Relaxed structures from a DFT study of an adlayer of OH on Al-terminated γ-TiAl(110)

They can include metastable forms and reference structures, such as a clean host or a free molecule. Learned potentials proposed many of the starting structures, and made any amorphous part.

A slab (Al48H18O18Ti36), relaxed in rev-vdW-DF2 with the first 48 atoms held:
120
Lattice="12.1905 0 0 -4.0635 11.2331 0 0 0 25" pbc="T T F"
Al 0 1.404 6
Al 4.064 1.404 6
Al 8.127 1.404 6
Al 0 4.212 6
Al 4.064 4.212 6
Al 8.127 4.212 6
Al 0 7.021 6
Al 4.064 7.021 6
Al 8.127 7.021 6
Al 0 9.829 6
Al 4.064 9.829 6
Al 8.127 9.829 6
Ti 2.032 0 7.404
Ti 6.095 0 7.404
Ti 10.159 0 7.404
Ti 2.032 2.808 7.404
Ti 6.095 2.808 7.404
Ti 10.159 2.808 7.404
Ti -2.032 5.617 7.404
Ti 2.032 5.617 7.404
Ti 6.095 5.617 7.404
Ti -2.032 8.425 7.404
Ti 2.032 8.425 7.404
Ti 6.095 8.425 7.404
Al 0 1.404 8.808
Al 4.064 1.404 8.808
Al 8.127 1.404 8.808
Al 0 4.212 8.808
Al 4.064 4.212 8.808
Al 8.127 4.212 8.808
Al 0 7.021 8.808
Al 4.064 7.021 8.808
Al 8.127 7.021 8.808
Al 0 9.829 8.808
Al 4.064 9.829 8.808
Al 8.127 9.829 8.808
Ti 2.032 0 10.212
Ti 6.095 0 10.212
Ti 10.159 0 10.212
Ti 2.032 2.808 10.212
Ti 6.095 2.808 10.212
Ti 10.159 2.808 10.212
Ti -2.032 5.617 10.212
Ti 2.032 5.617 10.212
Ti 6.095 5.617 10.212
Ti -2.032 8.425 10.212
Ti 2.032 8.425 10.212
Ti 6.095 8.425 10.212
Al 4.076 1.395 11.619
Al 8.126 1.43 11.605
Al 0.008 4.195 11.634
Al 4.064 4.189 11.595
Al 8.15 4.258 11.638
Al 0.014 7.01 11.629
Al 4.061 7.022 11.597
Al 0.008 9.821 11.616
Al 4.033 9.843 11.561
Al 8.108 9.839 11.634
Al 0.01 1.388 11.666
Al 8.149 7.063 11.658
Ti 6.139 0.003 12.924
Ti 6.124 2.871 12.928
Ti 2.084 5.57 12.937
Ti 2.079 8.423 12.935
Ti 10.121 2.809 13.001
Ti 6.049 5.716 13.031
Ti 5.919 8.546 13.042
Ti 5.923 11.21 13.03
Ti 1.991 2.747 13.059
Ti -1.991 5.614 13.064
Ti -1.903 8.428 13.135
Ti -1.92 11.197 13.12
Al 8.201 9.834 14.247
Al 4.058 4.27 14.347
Al 7.737 4.211 14.504
Al 8.107 7.085 14.472
Al 0.12 1.373 14.602
O 2.748 1.373 14.641
Al 7.594 1.446 14.553
O 10.469 1.377 14.585
Al 0.351 4.157 14.573
O 10.675 4.181 14.586
Al 3.563 6.967 14.594
O 6.265 7.193 14.607
O -1.31 6.998 14.664
O -1.253 9.818 14.73
Al 3.58 9.856 14.695
O 5.438 9.893 14.673
Al 4.586 1.536 14.807
Al 0.534 6.963 14.838
Al 0.584 9.851 14.815
H 9.833 1.369 15.403
H 10.049 4.188 15.392
H 6.081 9.858 15.45
H 2.239 1.323 15.502
H -1.901 7.007 15.482
H 5.699 7.178 15.476
H -1.713 9.842 15.592
O 4.334 3.096 15.868
O 4.713 0.092 16.02
O 0.49 5.443 15.995
O 0.663 8.412 16.043
O 7.696 9.746 16.004
O 8.587 4.205 16.117
O 8.471 1.411 16.15
O 8.722 6.978 16.171
O 4.336 7.108 16.224
O 0.667 1.07 16.316
H 5.114 3.394 16.372
H 8.588 5.096 16.54
H 1.339 5.323 16.461
H 1.5 8.512 16.549
O 3.233 9.771 16.487
H 7.97 10.56 16.487
H 1.501 11.227 16.498
H 8.495 2.307 16.559
H 8.477 7.791 16.659
H 4.124 7.962 16.664
H 0.522 1.75 16.995
H 3.725 10.423 17.021

A slab (Al48H18O18Ti36), relaxed in rev-vdW-DF2 with the first 48 atoms held:
120
Lattice="12.1905 0 0 -4.0635 11.2331 0 0 0 25" pbc="T T F"
Al 0 1.404 6
Al 4.064 1.404 6
Al 8.127 1.404 6
Al 0 4.212 6
Al 4.064 4.212 6
Al 8.127 4.212 6
Al 0 7.021 6
Al 4.064 7.021 6
Al 8.127 7.021 6
Al 0 9.829 6
Al 4.064 9.829 6
Al 8.127 9.829 6
Ti 2.032 0 7.404
Ti 6.095 0 7.404
Ti 10.159 0 7.404
Ti 2.032 2.808 7.404
Ti 6.095 2.808 7.404
Ti 10.159 2.808 7.404
Ti -2.032 5.617 7.404
Ti 2.032 5.617 7.404
Ti 6.095 5.617 7.404
Ti -2.032 8.425 7.404
Ti 2.032 8.425 7.404
Ti 6.095 8.425 7.404
Al 0 1.404 8.808
Al 4.064 1.404 8.808
Al 8.127 1.404 8.808
Al 0 4.212 8.808
Al 4.064 4.212 8.808
Al 8.127 4.212 8.808
Al 0 7.021 8.808
Al 4.064 7.021 8.808
Al 8.127 7.021 8.808
Al 0 9.829 8.808
Al 4.064 9.829 8.808
Al 8.127 9.829 8.808
Ti 2.032 0 10.212
Ti 6.095 0 10.212
Ti 10.159 0 10.212
Ti 2.032 2.808 10.212
Ti 6.095 2.808 10.212
Ti 10.159 2.808 10.212
Ti -2.032 5.617 10.212
Ti 2.032 5.617 10.212
Ti 6.095 5.617 10.212
Ti -2.032 8.425 10.212
Ti 2.032 8.425 10.212
Ti 6.095 8.425 10.212
Al 0.01 1.376 11.633
Al 4.077 1.394 11.583
Al 0.001 4.179 11.622
Al 4.049 4.221 11.565
Al 8.124 4.247 11.629
Al 0.018 6.991 11.603
Al 4.038 7.037 11.585
Al 0.026 9.801 11.589
Al 8.122 9.83 11.598
Al 4.032 9.853 11.598
Al 8.136 1.454 11.67
Al 8.115 7.04 11.692
Ti 6.092 0.033 12.928
Ti 2.08 2.742 12.905
Ti 2.052 5.549 12.893
Ti -1.929 11.139 12.941
Ti 5.97 2.958 13.019
Ti 2.056 8.414 12.957
Ti 6 11.192 13.019
Ti 10.255 2.813 13.077
Ti 5.893 5.714 13.092
Ti -1.817 8.351 13.145
Ti 5.857 8.493 13.144
Ti -1.852 5.617 13.168
Al 8.098 4.329 14.236
Al 8.167 9.626 14.156
Al 8.129 7.044 14.354
Al 3.959 1.458 14.546
Al 7.641 1.471 14.484
O 10.721 1.338 14.575
Al 3.577 6.994 14.579
O -1.319 9.836 14.643
Al 0.387 1.197 14.675
O -1.275 4.139 14.738
O 5.461 4.295 14.686
O 5.403 7.106 14.74
Al 3.456 9.846 14.737
O 5.326 9.974 14.717
Al 0.566 4.116 14.81
Al 3.616 4.243 14.767
O -1.163 6.98 14.75
Al 0.51 9.851 14.794
Al 0.668 7.036 14.905
H 10.046 1.394 15.347
H 6.104 4.216 15.448
H -1.852 10.016 15.446
H 6.027 7.048 15.524
H 10.417 4.123 15.579
H -1.676 7.006 15.579
H 5.775 9.972 15.581
O -3.714 10.791 15.715
O 4.441 0.15 15.878
O 8.597 1.468 16.041
O 0.645 2.575 15.953
O 3.578 2.775 15.991
O 7.818 4.18 16.047
O 0.717 5.534 16.062
O 3.469 5.711 16.086
O 0.655 8.491 16.108
O 7.611 6.903 16.16
H 5.321 0.348 16.257
H 1.578 2.513 16.268
H 8.46 2.348 16.459
H 7.847 5.072 16.466
H 1.624 5.527 16.452
O 3.132 9.709 16.516
H 1.512 8.707 16.561
H 8.029 10.741 16.586
H 7.841 7.658 16.727
H 4.136 2.761 16.794
H 4.124 5.786 16.808
H 3.503 10.394 17.1

A slab (Al48H21O21Ti36), relaxed in rev-vdW-DF2 with the first 48 atoms held:
126
Lattice="12.1905 0 0 -4.0635 11.2331 0 0 0 25" pbc="T T F"
Al 0 1.404 6
Al 4.064 1.404 6
Al 8.127 1.404 6
Al 0 4.212 6
Al 4.064 4.212 6
Al 8.127 4.212 6
Al 0 7.021 6
Al 4.064 7.021 6
Al 8.127 7.021 6
Al 0 9.829 6
Al 4.064 9.829 6
Al 8.127 9.829 6
Ti 2.032 0 7.404
Ti 6.095 0 7.404
Ti 10.159 0 7.404
Ti 2.032 2.808 7.404
Ti 6.095 2.808 7.404
Ti 10.159 2.808 7.404
Ti -2.032 5.617 7.404
Ti 2.032 5.617 7.404
Ti 6.095 5.617 7.404
Ti -2.032 8.425 7.404
Ti 2.032 8.425 7.404
Ti 6.095 8.425 7.404
Al 0 1.404 8.808
Al 4.064 1.404 8.808
Al 8.127 1.404 8.808
Al 0 4.212 8.808
Al 4.064 4.212 8.808
Al 8.127 4.212 8.808
Al 0 7.021 8.808
Al 4.064 7.021 8.808
Al 8.127 7.021 8.808
Al 0 9.829 8.808
Al 4.064 9.829 8.808
Al 8.127 9.829 8.808
Ti 2.032 0 10.212
Ti 6.095 0 10.212
Ti 10.159 0 10.212
Ti 2.032 2.808 10.212
Ti 6.095 2.808 10.212
Ti 10.159 2.808 10.212
Ti -2.032 5.617 10.212
Ti 2.032 5.617 10.212
Ti 6.095 5.617 10.212
Ti -2.032 8.425 10.212
Ti 2.032 8.425 10.212
Ti 6.095 8.425 10.212
Al 4.073 1.417 11.591
Al 8.114 1.407 11.621
Al 4.06 4.231 11.614
Al 8.103 4.215 11.617
Al -0.003 6.998 11.623
Al 4.091 7.025 11.603
Al 8.121 7.042 11.613
Al 0.018 9.816 11.581
Al 4.066 9.813 11.636
Al 0.001 1.4 11.696
Al 0.016 4.192 11.675
Al 8.131 9.854 11.676
Ti 10.088 2.798 12.933
Ti 10.069 5.64 12.924
Ti -2.011 8.438 12.903
Ti -1.917 11.212 12.91
Ti 6.048 0.012 12.98
Ti 2.092 2.761 12.951
Ti 6.025 2.875 12.994
Ti 6.097 5.633 13.008
Ti 2.1 5.666 12.969
Ti 1.995 8.401 12.958
Ti 6.112 8.384 13.002
Ti 6.051 11.23 13.124
Al 8.01 1.361 14.371
Al 0.016 4.239 14.45
Al 3.947 9.896 14.39
O 2.45 1.321 14.524
O 10.352 4.227 14.53
O -1.795 7.062 14.531
Al 0.038 7.103 14.539
O -1.534 9.812 14.487
O 2.321 4.249 14.6
O 2.701 7.029 14.569
Al 4.251 4.175 14.684
Al 0.378 9.861 14.743
Al 4.377 1.39 14.799
Al 7.294 6.923 15.138
H 1.856 0.917 15.203
Al 4.562 7.147 15.19
Al 11.18 1.352 15.29
H 9.755 4.47 15.276
H -2.353 7.417 15.266
H -2.135 9.828 15.261
Al 7.163 9.851 15.253
H 2.244 6.82 15.411
Al 7.081 3.879 15.451
H 2.161 4.51 15.535
O 0.161 2.841 15.681
O 0.33 5.634 15.73
H 1.09 2.571 15.81
O 8.398 8.344 15.836
O 0.327 0.029 15.902
O 8.126 2.429 15.895
O 8.203 5.401 15.934
O 4.007 8.798 15.946
O 4.09 2.786 16.003
O 4.104 5.523 16.043
O 0.212 8.38 15.97
O 0.348 11.21 16.062
H 8.938 2.21 16.465
O 6.067 7.107 16.527
H 4.748 9.184 16.496
H 4.837 3.018 16.628
H -0.107 5.627 16.607
H 0.989 8.324 16.557
H 4.756 5.321 16.752
H 8.393 8.377 16.817
O 10.315 1.524 16.911
H 8.074 5.457 16.906
O 6.381 9.758 16.934
H -3.702 11.224 16.882
H -0.209 11.204 16.864
H 6.144 7.94 17.046
O 6.195 3.945 17.07
H 6.14 10.643 17.275
H 10.8 2.067 17.556
H 6.607 3.383 17.746

A slab (Al48H21O21Ti36), relaxed in rev-vdW-DF2 with the first 48 atoms held:
126
Lattice="12.1905 0 0 -4.0635 11.2331 0 0 0 25" pbc="T T F"
Al 0 1.404 6
Al 4.064 1.404 6
Al 8.127 1.404 6
Al 0 4.212 6
Al 4.064 4.212 6
Al 8.127 4.212 6
Al 0 7.021 6
Al 4.064 7.021 6
Al 8.127 7.021 6
Al 0 9.829 6
Al 4.064 9.829 6
Al 8.127 9.829 6
Ti 2.032 0 7.404
Ti 6.095 0 7.404
Ti 10.159 0 7.404
Ti 2.032 2.808 7.404
Ti 6.095 2.808 7.404
Ti 10.159 2.808 7.404
Ti -2.032 5.617 7.404
Ti 2.032 5.617 7.404
Ti 6.095 5.617 7.404
Ti -2.032 8.425 7.404
Ti 2.032 8.425 7.404
Ti 6.095 8.425 7.404
Al 0 1.404 8.808
Al 4.064 1.404 8.808
Al 8.127 1.404 8.808
Al 0 4.212 8.808
Al 4.064 4.212 8.808
Al 8.127 4.212 8.808
Al 0 7.021 8.808
Al 4.064 7.021 8.808
Al 8.127 7.021 8.808
Al 0 9.829 8.808
Al 4.064 9.829 8.808
Al 8.127 9.829 8.808
Ti 2.032 0 10.212
Ti 6.095 0 10.212
Ti 10.159 0 10.212
Ti 2.032 2.808 10.212
Ti 6.095 2.808 10.212
Ti 10.159 2.808 10.212
Ti -2.032 5.617 10.212
Ti 2.032 5.617 10.212
Ti 6.095 5.617 10.212
Ti -2.032 8.425 10.212
Ti 2.032 8.425 10.212
Ti 6.095 8.425 10.212
Al 4.084 1.413 11.608
Al 8.126 1.395 11.606
Al 4.07 4.221 11.645
Al 8.139 4.223 11.602
Al -0.016 7.004 11.64
Al 8.149 7.056 11.614
Al 0.008 9.837 11.585
Al 4.063 9.805 11.624
Al -0.022 1.395 11.673
Al -0.041 4.189 11.672
Al 4.071 7.007 11.65
Al 8.133 9.841 11.677
Ti 2.038 2.802 12.897
Ti 2.011 5.574 12.911
Ti 1.985 8.426 12.944
Ti -1.964 8.454 12.946
Ti -1.957 11.227 12.916
Ti 6.1 0.003 12.975
Ti 10.081 2.775 12.956
Ti 6.128 2.852 12.989
Ti 6.17 5.649 12.97
Ti 10.106 5.656 12.961
Ti 6.092 8.386 13.067
Ti 6.025 11.193 13.101
Al 8.04 1.329 14.412
Al 3.962 9.83 14.37
O 2.418 1.405 14.458
O 1.789 4.129 14.547
O 10.251 4.205 14.545
Al 4.373 4.381 14.464
O 1.854 6.93 14.518
O -1.602 9.908 14.53
Al -0.07 4.15 14.62
O -1.813 7.105 14.597
Al 4.303 1.577 14.682
Al 0.034 7.078 14.716
Al 0.292 9.919 14.694
Al 7.337 6.744 15.197
Al 4.795 7.302 15.177
H -2.238 10.151 15.245
Al 11.094 1.208 15.343
H 1.846 1.434 15.254
H 9.6 4.397 15.263
H 2.398 6.552 15.257
H -2.434 7.499 15.271
Al 7.077 9.667 15.322
H 2.24 3.858 15.385
Al 7.021 3.681 15.521
O -0.018 2.69 15.794
O 3.899 3.079 15.799
O 3.833 5.781 15.758
O -0.004 5.575 15.89
O 8.385 8.168 15.935
O -3.866 11.056 15.881
O 4.341 0.146 15.965
O 8.089 2.26 16.038
O 8.139 5.205 16.038
O 0.268 8.489 15.975
O 3.815 8.724 16.001
H 2.882 8.61 16.276
H 5.211 0.16 16.409
H -0.809 5.601 16.437
H 4.613 3.252 16.508
H 8.921 2.037 16.592
O 6.04 6.981 16.581
H -0.2 2.845 16.743
H 4.104 5.57 16.676
H -0.357 8.602 16.716
H 8.394 8.187 16.916
H -3.801 11.067 16.861
O 10.313 1.381 16.997
H 8.024 5.255 17.012
H 6.183 7.85 17.049
H 5.378 9.621 17.014
O 6.354 9.627 17.019
O 6.018 3.753 17.061
H 10.136 0.503 17.39
H 6.345 3.139 17.739

A slab (Al48H21O21Ti36), relaxed in rev-vdW-DF2 with the first 48 atoms held:
126
Lattice="12.1905 0 0 -4.0635 11.2331 0 0 0 25" pbc="T T F"
Al 0 1.404 6
Al 4.064 1.404 6
Al 8.127 1.404 6
Al 0 4.212 6
Al 4.064 4.212 6
Al 8.127 4.212 6
Al 0 7.021 6
Al 4.064 7.021 6
Al 8.127 7.021 6
Al 0 9.829 6
Al 4.064 9.829 6
Al 8.127 9.829 6
Ti 2.032 0 7.404
Ti 6.095 0 7.404
Ti 10.159 0 7.404
Ti 2.032 2.808 7.404
Ti 6.095 2.808 7.404
Ti 10.159 2.808 7.404
Ti -2.032 5.617 7.404
Ti 2.032 5.617 7.404
Ti 6.095 5.617 7.404
Ti -2.032 8.425 7.404
Ti 2.032 8.425 7.404
Ti 6.095 8.425 7.404
Al 0 1.404 8.808
Al 4.064 1.404 8.808
Al 8.127 1.404 8.808
Al 0 4.212 8.808
Al 4.064 4.212 8.808
Al 8.127 4.212 8.808
Al 0 7.021 8.808
Al 4.064 7.021 8.808
Al 8.127 7.021 8.808
Al 0 9.829 8.808
Al 4.064 9.829 8.808
Al 8.127 9.829 8.808
Ti 2.032 0 10.212
Ti 6.095 0 10.212
Ti 10.159 0 10.212
Ti 2.032 2.808 10.212
Ti 6.095 2.808 10.212
Ti 10.159 2.808 10.212
Ti -2.032 5.617 10.212
Ti 2.032 5.617 10.212
Ti 6.095 5.617 10.212
Ti -2.032 8.425 10.212
Ti 2.032 8.425 10.212
Ti 6.095 8.425 10.212
Al 4.061 1.413 11.573
Al 8.118 1.42 11.622
Al 0.004 4.162 11.643
Al 4.055 4.232 11.611
Al 8.124 4.234 11.642
Al -0.006 7.017 11.569
Al 4.063 7.002 11.62
Al 0.007 9.822 11.566
Al 4.061 9.836 11.623
Al 0.008 1.384 11.696
Al 8.141 7.047 11.682
Al 8.144 9.828 11.71
Ti 6.036 0.029 12.879
Ti 10.1 2.79 12.936
Ti 6.012 2.879 12.944
Ti -1.996 5.649 12.933
Ti 1.955 5.617 12.919
Ti -1.907 8.414 12.948
Ti 1.995 8.404 12.865
Ti -1.912 11.202 12.931
Ti 2.097 2.747 12.953
Ti 6.13 5.631 13.038
Ti 6.004 8.4 13.034
Ti 10.127 0.002 13.055
Al 7.989 1.359 14.44
O 10.418 4.221 14.533
Al 0.067 4.313 14.523
O -1.495 7.049 14.538
O -1.454 9.802 14.534
Al 3.866 9.761 14.486
O 2.487 1.305 14.555
Al 4.239 4.203 14.632
O 2.329 4.296 14.591
Al 4.411 1.421 14.743
Al 0.404 7.04 14.695
Al 0.446 9.83 14.707
Al 7.367 6.992 15.098
H 1.903 0.877 15.229
Al 4.694 7.143 15.215
Al 7.143 9.883 15.237
Al 11.193 1.404 15.262
H 9.808 4.418 15.278
H -2.058 7.191 15.326
H -2.073 9.682 15.285
Al 7.109 4.129 15.378
H 2.172 4.666 15.493
O 0.244 2.816 15.588
H 1.176 2.542 15.683
O 8.217 2.715 15.686
O 8.429 8.449 15.747
O 3.716 11.205 15.739
O 0.282 0.079 15.863
O 0.379 5.557 15.92
O 4.604 0.002 16.003
O 4.156 2.813 15.957
O 4.088 5.559 15.97
O 8.323 5.563 15.963
O 0.455 8.422 16.015
O 3.657 8.497 15.992
H 6.885 0.013 16.143
H 8.966 2.455 16.332
H 1.367 8.393 16.38
O 6.109 7.212 16.508
H 4.92 3.062 16.554
H 4.691 5.33 16.718
H 8.45 8.474 16.728
H 0.252 -0.001 16.84
O 10.285 1.717 16.825
H -0.091 5.534 16.776
H 4.062 8.876 16.8
H 0.015 11.205 16.83
H 8.214 5.629 16.935
H 6.158 8.122 16.925
O 6.474 9.778 16.949
O 6.21 4.07 16.987
H 5.917 10.541 17.192
H 10.798 2.197 17.496
H 6.679 3.62 17.707

A slab (Al48H21O21Ti36), relaxed in rev-vdW-DF2 with the first 48 atoms held:
126
Lattice="12.1905 0 0 -4.0635 11.2331 0 0 0 25" pbc="T T F"
Al 0 1.404 6
Al 4.064 1.404 6
Al 8.127 1.404 6
Al 0 4.212 6
Al 4.064 4.212 6
Al 8.127 4.212 6
Al 0 7.021 6
Al 4.064 7.021 6
Al 8.127 7.021 6
Al 0 9.829 6
Al 4.064 9.829 6
Al 8.127 9.829 6
Ti 2.032 0 7.404
Ti 6.095 0 7.404
Ti 10.159 0 7.404
Ti 2.032 2.808 7.404
Ti 6.095 2.808 7.404
Ti 10.159 2.808 7.404
Ti -2.032 5.617 7.404
Ti 2.032 5.617 7.404
Ti 6.095 5.617 7.404
Ti -2.032 8.425 7.404
Ti 2.032 8.425 7.404
Ti 6.095 8.425 7.404
Al 0 1.404 8.808
Al 4.064 1.404 8.808
Al 8.127 1.404 8.808
Al 0 4.212 8.808
Al 4.064 4.212 8.808
Al 8.127 4.212 8.808
Al 0 7.021 8.808
Al 4.064 7.021 8.808
Al 8.127 7.021 8.808
Al 0 9.829 8.808
Al 4.064 9.829 8.808
Al 8.127 9.829 8.808
Ti 2.032 0 10.212
Ti 6.095 0 10.212
Ti 10.159 0 10.212
Ti 2.032 2.808 10.212
Ti 6.095 2.808 10.212
Ti 10.159 2.808 10.212
Ti -2.032 5.617 10.212
Ti 2.032 5.617 10.212
Ti 6.095 5.617 10.212
Ti -2.032 8.425 10.212
Ti 2.032 8.425 10.212
Ti 6.095 8.425 10.212
Al -0.035 1.415 11.604
Al 8.142 1.447 11.587
Al 0.018 4.247 11.621
Al 4.081 4.177 11.635
Al 8.144 4.219 11.611
Al 4.076 7.002 11.612
Al 8.113 6.994 11.603
Al 0.032 7.067 11.648
Al 4.068 9.799 11.575
Al 8.093 9.823 11.603
Al 4.083 1.388 11.695
Al 0.022 9.852 11.693
Ti 5.979 11.222 12.838
Ti 10.146 5.641 12.864
Ti 6.253 0.016 13.024
Ti 1.94 2.764 12.974
Ti 6.194 2.804 13.009
Ti 2.02 5.643 12.972
Ti 6.045 5.599 13.007
Ti 6.133 8.328 13
Ti -2.152 8.455 12.952
Ti 2.139 8.452 12.996
Ti 1.825 0.002 13.098
Ti 10.225 2.93 13.056
Al -0.424 1.296 14.313
Al 7.694 9.882 14.403
Al 4.188 1.357 14.515
O 2.349 4.197 14.51
Al 0.013 6.829 14.504
O -1.803 7.009 14.473
Al 0.112 9.762 14.5
O 6.771 1.425 14.628
O 6.666 4.232 14.613
Al 4.176 4.258 14.553
O 2.52 7.066 14.641
O -1.704 9.78 14.635
O 2.693 9.883 14.637
O 2.378 1.433 14.669
Al 8.549 4.26 14.72
Al 4.404 7.008 14.73
Al 8.648 1.513 14.796
Al 4.573 9.805 14.78
H -2.386 6.699 15.22
Al 7.283 7.357 15.336
H 1.891 3.913 15.37
H 2.152 7.505 15.441
H -2.248 9.503 15.416
H 6.4 1.503 15.532
H 1.894 1.802 15.462
H 6.344 4.002 15.51
H 2.318 10.077 15.522
Al -0.65 3.724 15.551
O 4.53 2.784 15.747
O 0.393 8.281 15.723
O 8.471 5.891 15.797
O 0.454 11.156 15.782
O -0.024 5.535 15.859
O 8.654 0.043 16.009
O 4.374 5.523 15.993
O 4.355 8.412 16.042
O 8.373 8.911 15.962
O 8.386 2.927 16.073
O 0.996 3.053 16.312
H 0.701 5.535 16.513
H 9.411 0.052 16.623
H 5.15 8.216 16.62
H -0.038 8.256 16.605
H 4.161 2.796 16.659
H 9.183 3.07 16.681
H 3.717 5.534 16.723
H -0.003 11.148 16.654
H 8.414 5.776 16.767
H 8.139 9.169 16.878
O 6.553 7.317 17.017
O 10.636 3.562 17.133
H 6.023 6.519 17.19
H 0.897 2.966 17.277
H -1.522 4.322 17.735

A slab (Al48H24O24Ti36), relaxed in rev-vdW-DF2 with the first 48 atoms held:
132
Lattice="12.1905 0 0 -4.0635 11.2331 0 0 0 25" pbc="T T F"
Al 0 1.404 6
Al 4.064 1.404 6
Al 8.127 1.404 6
Al 0 4.212 6
Al 4.064 4.212 6
Al 8.127 4.212 6
Al 0 7.021 6
Al 4.064 7.021 6
Al 8.127 7.021 6
Al 0 9.829 6
Al 4.064 9.829 6
Al 8.127 9.829 6
Ti 2.032 0 7.404
Ti 6.095 0 7.404
Ti 10.159 0 7.404
Ti 2.032 2.808 7.404
Ti 6.095 2.808 7.404
Ti 10.159 2.808 7.404
Ti -2.032 5.617 7.404
Ti 2.032 5.617 7.404
Ti 6.095 5.617 7.404
Ti -2.032 8.425 7.404
Ti 2.032 8.425 7.404
Ti 6.095 8.425 7.404
Al 0 1.404 8.808
Al 4.064 1.404 8.808
Al 8.127 1.404 8.808
Al 0 4.212 8.808
Al 4.064 4.212 8.808
Al 8.127 4.212 8.808
Al 0 7.021 8.808
Al 4.064 7.021 8.808
Al 8.127 7.021 8.808
Al 0 9.829 8.808
Al 4.064 9.829 8.808
Al 8.127 9.829 8.808
Ti 2.032 0 10.212
Ti 6.095 0 10.212
Ti 10.159 0 10.212
Ti 2.032 2.808 10.212
Ti 6.095 2.808 10.212
Ti 10.159 2.808 10.212
Ti -2.032 5.617 10.212
Ti 2.032 5.617 10.212
Ti 6.095 5.617 10.212
Ti -2.032 8.425 10.212
Ti 2.032 8.425 10.212
Ti 6.095 8.425 10.212
Al -0.028 1.413 11.615
Al 4.067 1.39 11.62
Al 8.166 1.401 11.626
Al -0.009 4.217 11.638
Al 4.08 4.182 11.64
Al 8.11 4.203 11.635
Al 0.025 6.991 11.63
Al 4.068 7.045 11.619
Al 8.095 7.01 11.63
Al 0.022 9.845 11.629
Al 4.093 9.846 11.645
Al 8.097 9.812 11.615
Ti 1.972 2.763 12.915
Ti 2.055 5.564 12.937
Ti 10.108 5.584 12.901
Ti -2.06 8.405 12.872
Ti -2.133 11.197 12.9
Ti 6.16 0.041 13.013
Ti 6.135 2.731 12.992
Ti 6.019 5.685 12.981
Ti 2.052 8.423 12.963
Ti 10.219 0.023 13.073
Ti 10.168 2.842 13.098
Ti 6.102 8.449 13.088
Al 0.06 7.053 14.442
O 2.257 1.332 14.506
Al 4.09 1.349 14.478
O -1.785 7.001 14.466
O -1.796 9.782 14.475
Al 0.048 9.804 14.49
O 6.831 1.396 14.605
O 2.235 4.113 14.598
Al 4.108 4.182 14.564
O 6.337 4.178 14.592
Al 8.282 4.198 14.588
O 2.336 7.038 14.624
Al 4.276 6.959 14.637
O 2.449 9.853 14.596
Al 4.338 9.766 14.759
Al 11.417 1.554 15.145
H 1.697 0.96 15.245
H 1.674 3.593 15.245
H -2.383 7.087 15.238
H -2.381 9.502 15.223
Al 8.689 1.445 15.275
Al 7.252 10.009 15.32
H 6.315 1.418 15.438
Al -1.03 4.272 15.357
Al 7.154 7.199 15.37
H 2.153 7.452 15.499
H 2.183 10.06 15.519
H 6.23 3.999 15.554
H 1.122 5.307 15.56
O 0.216 5.669 15.662
O 8.204 5.729 15.682
O 4.376 2.72 15.765
O 0.282 8.412 15.77
O 0.306 11.189 15.769
O 0.379 0.203 15.93
O 4.278 5.493 15.926
O 8.466 8.569 15.917
O 0.261 2.99 16.031
O 4.13 8.301 15.973
O 8.109 3.032 16.122
O 4.165 11.068 16.126
H 8.87 5.559 16.418
O 10.22 1.536 16.582
H 4.908 8.11 16.57
H 3.994 2.708 16.67
H 3.656 5.51 16.682
H -0.14 8.353 16.651
H 4.885 10.766 16.746
H -0.095 11.177 16.668
H 8.783 3.299 16.788
H 0.373 0.194 16.912
O 10.222 4.682 16.889
H 8.483 8.571 16.899
H 0.268 2.913 17.008
O 6.401 7.354 17.05
O 6.508 10.126 17.033
H 10.31 0.744 17.157
H 6.091 6.516 17.429
H 6.393 9.257 17.468
H -1.434 5.034 17.62
